Relaxed point defects in AlNi3O6 (R3)

Each is one defect in a periodic cell, named by the atoms that it adds and removes. Nearby atoms may have rearranged, and its site needn't be the most stable one. Unless it was free, the lattice is the bulk crystal's, which may come from another functional.

One O vacancy (Al8Ni24O47, net moment 26 μB), relaxed in r2SCAN:
79
Lattice="4.825 8.3571 0 0 -16.7141 0 0 -27.8569 -8.7885" pbc="T T T"
Al 2.402 -37.616 -8.602
Al 4.808 -33.42 -8.597
Al 2.423 -29.236 -8.572
Al 4.824 -25.047 -8.591
O 0.902 -34.776 -7.751
O 3.172 -25.156 -7.775
O 0.767 -37.736 -7.746
O 3.171 -33.565 -7.713
O 0.725 -31.93 -7.728
O 3.353 -30.608 -7.721
O 0.791 -29.348 -7.7
O 3.101 -27.748 -7.691
O 0.938 -26.411 -7.724
O 0.704 -23.576 -7.733
O 3.357 -22.227 -7.735
O 3.064 -19.402 -7.734
Ni 4.791 -19.467 -6.889
Ni 0.005 -36.206 -6.822
Ni 2.426 -32.042 -6.792
Ni 2.427 -23.658 -6.824
Ni 0.023 -30.636 -6.357
Ni 2.448 -26.376 -6.401
Ni 0.009 -22.294 -6.385
Ni 2.417 -18.12 -6.37
O 1.751 -30.778 -5.457
O 4.111 -26.558 -5.471
O 1.674 -24.914 -5.461
O 3.897 -23.702 -5.458
O 1.71 -22.39 -5.479
O 4.127 -20.703 -5.472
O 1.465 -19.52 -5.469
O 4.223 -18.265 -5.453
O 4.084 -12.412 -5.479
O 1.673 -16.598 -5.446
O 3.899 -15.371 -5.445
Ni 0.037 -25.098 -4.565
Ni 2.399 -20.894 -4.571
Ni 0.011 -16.713 -4.554
Ni 2.48 -12.6 -4.556
Al 2.427 -23.674 -4.193
Al 0.005 -19.498 -4.198
Al 2.441 -15.355 -4.171
Al 4.688 -19.522 -4.091
O 0.911 -20.884 -3.35
O 0.938 -12.477 -3.422
O 3.185 -11.28 -3.387
O 0.783 -9.733 -3.444
O 0.781 -23.835 -3.326
O 3.104 -19.62 -3.299
O 0.705 -18.014 -3.332
O 3.382 -16.72 -3.32
O 0.783 -15.462 -3.334
O 3.138 -13.892 -3.252
O 3.356 -8.319 -3.342
O 3.122 -5.468 -3.349
Ni 2.39 -18.093 -2.386
Ni 0.002 -13.923 -2.435
Ni 4.824 -13.945 -2.4
Ni 2.421 -9.762 -2.434
Ni 2.41 -12.536 -1.984
Ni 0.016 -8.361 -1.981
Ni 4.818 -8.347 -1.973
Ni 2.395 -4.183 -1.967
O 1.705 -16.814 -1.057
O 1.445 -13.953 -1.075
O 4.136 -12.614 -1.063
O 1.648 -11.013 -1.085
O 3.878 -9.772 -1.066
O 1.695 -8.47 -1.087
O 4.046 -6.823 -1.057
O 1.458 -5.603 -1.08
O 4.115 -4.278 -1.068
O 3.89 -1.411 -1.067
O 4.063 1.552 -1.064
O 1.653 -2.633 -1.049
Ni 2.385 -6.966 -0.169
Ni 0.008 -2.767 -0.151
Ni 4.823 -2.785 -0.17
Ni 2.407 1.412 -0.178
